Relaxed point defects in Y2RhPt5 (P-3m1)

Each is one defect in a periodic cell, named by the atoms that it adds and removes. Nearby atoms may have rearranged, and its site needn't be the most stable one. Unless it was free, the lattice is the bulk crystal's, which may come from another functional.

One interstitial B atom (BPt30Rh6Y12), relaxed in r2SCAN with the lattice free:
49
Lattice="0 0 -7.0842 -5.7909 -10.0302 0 -5.7909 10.0302 0" pbc="T T T"
B -11.579 0 -7.059
Y -5.788 -6.704 -5.882
Pt -7.235 -4.179 -5.874
Pt -4.341 -4.179 -5.874
Y -8.698 -1.663 -5.882
Pt -5.788 -1.673 -5.874
Y -2.878 -1.663 -5.882
Pt -7.241 0.83 -5.886
Pt -4.335 0.83 -5.886
Pt -8.691 3.341 -5.886
Y -5.788 3.343 -5.879
Pt -2.885 3.341 -5.886
Pt -7.238 5.858 -5.886
Pt -4.339 5.858 -5.886
Rh -10.092 0.858 -5.842
Rh -1.484 0.858 -5.842
Rh -5.788 8.313 -5.842
Pt -7.23 -7.533 -3.517
Y -8.684 -5.015 -3.517
Pt -5.788 -5.022 -3.513
Pt -10.137 -2.498 -3.517
Pt -7.242 -2.504 -3.513
Pt -4.334 -2.504 -3.513
Y -11.579 0 -3.517
Pt -8.695 0 -3.517
Y -5.788 0 -3.517
Pt -2.881 0 -3.517
Pt -10.137 2.497 -3.517
Pt -7.242 2.504 -3.522
Pt -4.334 2.504 -3.522
Y -8.684 5.015 -3.517
Pt -5.788 5.022 -3.522
Pt -7.23 7.533 -3.517
Rh -5.788 -8.313 -1.192
Y -5.788 -3.344 -1.155
Rh -10.092 -0.859 -1.192
Rh -1.484 -0.859 -1.192
Y -8.698 1.663 -1.152
Pt -5.788 1.672 -1.161
Y -2.878 1.663 -1.152
Pt -7.235 4.179 -1.161
Pt -4.341 4.179 -1.161
Y -5.788 6.704 -1.152
Pt -7.238 -5.858 -1.148
Pt -4.339 -5.858 -1.148
Pt -8.691 -3.341 -1.148
Pt -2.885 -3.341 -1.148
Pt -7.241 -0.831 -1.148
Pt -4.335 -0.831 -1.148
